Crystal record: LaMnSi3 (I4mm)

LaMnSi3 was modelled from LaFeSi3 (I4mm; itself a constructed crystal) by replacing Fe by Mn.

Method
We optimised the atoms and lattice with plane-wave r2SCAN in our DFT code, keeping the symmetry. For comparison we relaxed it with the hybrid HSE06 (our DFT code) and PBEsol (our DFT code).

Computing times, on virtual CPUs of a shared Intel Xeon server
Method | k-points | One run
r2SCAN (our DFT code) | 10×10×10 | 62 s on 1 CPU
r2SCAN (VASP) | 10×10×10 | not given
PBEsol (our DFT code) | 10×10×10 | 46 s on 1 CPU
mBEEF (VASP) | 10×10×10 | not given
LAK (VASP) | 10×10×10 | not given
HSE06 (our DFT code) | 8×8×8 | 51 s on 4 CPUs
HSE12s (our DFT code) | 8×8×8 | 64 s on 4 CPUs
RPA@r2SCAN (VASP) | n/a | not given
PBEsol+DMFT (w2dynamics) | 12×12×12 | not given
One run is the wall time to compute the 5-atom cell from scratch, at fixed geometry with those k-points, plus any analysis of its bands, orbitals and charges, which differs between methods. The RPA's time for a cell covers about twenty starts of its program, on the primitive cell and several k-meshes, which count as one run. DMFT's k-points and times are for primitive cells, which can have fewer atoms, and one run covers its bands and all the iterations of its loop.

The properties listed below are for a state with no moment on Mn. The formation energy's elemental references include antiferromagnetic fcc Mn. HSE06 tends to make a metal's bands too wide and its moments too large, so a GGA is often nearer to measurement. The density of states is a broadened average over interpolated bands, and can be 20% or more from the value at the Fermi level itself.

Properties
Property | r2SCAN | HSE06 | PBEsol
Formation energy (eV/atom) | −0.370 | −0.095 | −0.551
Volume per atom (Å³) | 17.50 | 17.29 | 17.03
Bulk modulus (GPa) | n/a | 106 | 114
Density of states at E_F (states/eV per atom) | 0.55 | 0.33 | 0.59
Shear modulus (GPa) | n/a | 59 | 62
Debye temperature from elasticity (K) | n/a | 426 | 435

It has no band gap in r2SCAN. It has none in HSE06 or HSE12s either. Dynamical mean-field theory (PBEsol+DMFT in w2dynamics; U = 6 eV and J = 0.76 eV on Mn d; no 4f states) describes the paramagnet at 600 K. Such results depend on U and J. The paramagnet is a Fermi liquid. It has a mass enhancement of 1.4 and no large unscreened d moment.

Stability
At 0 K, r2SCAN finds no imaginary vibration at the zone centre, though the hybrid HSE12s in our DFT code finds it unstable against strain. The RPA's numerical error is about 5 meV per atom in a crystal with a clear gap and 15 in one without, or at times three times that, so it doesn't resolve smaller differences. Its formation energies count from magnetic elements whose own energies can be 0.1 to 0.2 eV per atom off. In RPA@r2SCAN (VASP), at the r2SCAN geometry, this crystal's formation energy from the elements is −0.409 eV/atom.

Structure
data_LaMnSi3
_symmetry_space_group_name_H-M 'I4mm'
_symmetry_Int_Tables_number 107
_cell_length_a 4.214
_cell_length_b 4.214
_cell_length_c 9.858
_cell_angle_alpha 90
_cell_angle_beta 90
_cell_angle_gamma 90
loop_
_atom_site_label
_atom_site_fract_x
_atom_site_fract_y
_atom_site_fract_z
Si1 0 0 0.4314
Si2 0 0.5 0.2557
Mn1 0 0 0.6598
La1 0 0 0.9989